Relaxed structures: Fd-3m Ge(110) on Cc Cu2SiSe3(010)

2 cells of Ge(110) on 1 of Cu2SiSe3(010), with [1-12] along [100]; the film is strained by −2.7% and −4.6% in the plane and +2.9% along its normal. The learned potential PET-MAD placed the film on the substrate, for up to three pairs of terminations. DFT then relaxed up to 6 Å on each side of the interface, with the rest of the substrate held and the rest of the film rigid, and the same atoms of each slab alone.

The interface (Cu16Ge44H4Se24Si8), relaxed in r2SCAN+rVV10:
96
Lattice="6.6531 0 0 2.1079 6.3166 0 0 0 60.48" pbc="T T F"
Se 4.475 5.409 7.486
Se 6.721 2.44 7.645
Si 4.844 3.396 8.341
Cu 0.564 0.263 8.491
Se 3.399 2.298 9.639
Cu 5.365 6.154 9.585
Cu 1.105 3.074 9.731
Se 7.728 5.5 9.858
Cu 4.363 3.161 11.646
Se 4.387 5.552 11.701
Si 2.21 6.156 11.675
Se 6.661 2.242 11.754
Se 7.708 5.404 13.599
Se 3.349 2.386 13.668
Si 1.179 3.006 13.669
Cu 5.435 6.314 13.694
Se 6.693 2.358 15.507
Cu 2.163 6.3 15.542
Cu 4.435 3.141 15.658
Se 4.42 5.517 15.693
Cu 1.054 3.156 17.506
Se 7.73 5.544 17.532
Si 5.559 6.164 17.531
Se 3.327 2.246 17.601
Se 4.381 5.404 19.442
Se 6.676 2.386 19.511
Si 4.506 3.006 19.512
Cu 2.108 6.314 19.537
Se 3.366 2.358 21.35
Cu 5.489 6.3 21.385
Cu 1.109 3.141 21.501
Se 7.747 5.517 21.535
Cu 4.381 3.156 23.349
Se 6.654 2.246 23.444
Se 4.403 5.544 23.375
Si 2.233 6.164 23.373
Se 3.352 2.369 25.338
Si 1.189 3.002 25.344
Se 7.71 5.404 25.295
Cu 5.43 6.298 25.391
Se 6.691 2.361 27.173
Cu 2.182 6.299 27.249
Cu 4.438 3.12 27.321
Se 4.423 5.491 27.392
Se 3.32 2.233 29.225
Cu 1.077 3.095 29.176
Se 7.641 5.498 29.183
Si 5.408 6.209 29.306
Ge 6.67 2.329 31.065
Ge 4.232 5.354 31.215
Ge 8.645 6.265 31.332
Ge 4.371 2.942 31.356
Ge 3.128 2.202 33.313
Ge 7.5 2.923 33.271
Ge 7.545 5.318 33.296
Ge 5.279 6.118 33.295
Ge 6.483 2.191 35.343
Ge 4.217 2.95 35.349
Ge 4.204 5.344 35.337
Ge 8.591 6.117 35.342
Ge 3.152 2.188 37.388
Ge 7.532 2.949 37.388
Ge 7.532 5.347 37.388
Ge 5.259 6.107 37.388
Ge 6.479 2.188 39.447
Ge 4.205 2.949 39.447
Ge 4.206 5.347 39.447
Ge 8.585 6.107 39.447
Ge 3.152 2.188 41.506
Ge 7.532 2.949 41.505
Ge 7.532 5.347 41.506
Ge 5.259 6.107 41.505
Ge 6.479 2.188 43.564
Ge 4.205 2.949 43.564
Ge 4.206 5.347 43.564
Ge 8.585 6.107 43.564
Ge 3.152 2.188 45.623
Ge 7.532 2.949 45.623
Ge 7.532 5.347 45.623
Ge 5.259 6.107 45.623
Ge 6.481 2.183 47.678
Ge 4.21 2.945 47.677
Ge 4.208 5.342 47.678
Ge 8.591 6.103 47.677
Ge 3.162 2.183 49.731
Ge 7.534 2.937 49.731
Ge 7.543 5.341 49.731
Ge 5.261 6.096 49.731
Ge 6.483 2.177 51.783
Ge 4.217 2.942 51.781
Ge 4.211 5.335 51.783
Ge 8.598 6.101 51.781
H 3.419 2.371 52.964
H 7.282 2.749 52.967
H 7.799 5.529 52.964
H 5.009 5.908 52.967

The strained slab of Fd-3m Ge(110) alone (Ge44H4), relaxed in r2SCAN+rVV10:
48
Lattice="6.6531 0 0 2.1079 6.3166 0 0 0 35.84" pbc="T T F"
Ge 3.922 2.759 6.837
Ge 8.303 5.918 6.838
Ge 6.057 1.899 7.683
Ge 3.784 5.057 7.683
Ge 3.177 2.217 9.206
Ge 7.558 5.376 9.206
Ge 7.499 2.936 9.318
Ge 5.226 6.095 9.318
Ge 4.177 2.941 11.326
Ge 8.558 6.1 11.326
Ge 6.463 2.19 11.386
Ge 4.19 5.348 11.386
Ge 3.148 2.201 13.413
Ge 7.527 2.961 13.413
Ge 7.528 5.359 13.413
Ge 5.255 6.119 13.413
Ge 6.474 2.201 15.472
Ge 4.201 2.961 15.472
Ge 4.202 5.359 15.472
Ge 8.581 6.119 15.472
Ge 3.148 2.201 17.531
Ge 7.527 2.961 17.531
Ge 7.528 5.359 17.531
Ge 5.255 6.119 17.531
Ge 6.474 2.201 19.59
Ge 4.201 2.961 19.589
Ge 4.202 5.359 19.59
Ge 8.581 6.119 19.589
Ge 3.148 2.201 21.648
Ge 7.527 2.961 21.648
Ge 7.528 5.359 21.648
Ge 5.255 6.119 21.648
Ge 6.477 2.196 23.703
Ge 4.206 2.957 23.702
Ge 4.204 5.354 23.703
Ge 8.587 6.115 23.702
Ge 3.158 2.195 25.756
Ge 7.53 2.95 25.756
Ge 7.539 5.354 25.756
Ge 5.257 6.108 25.756
Ge 6.479 2.189 27.809
Ge 4.213 2.954 27.806
Ge 4.207 5.347 27.809
Ge 8.594 6.113 27.806
H 3.414 2.383 28.99
H 7.278 2.762 28.992
H 7.795 5.542 28.99
H 5.005 5.92 28.992
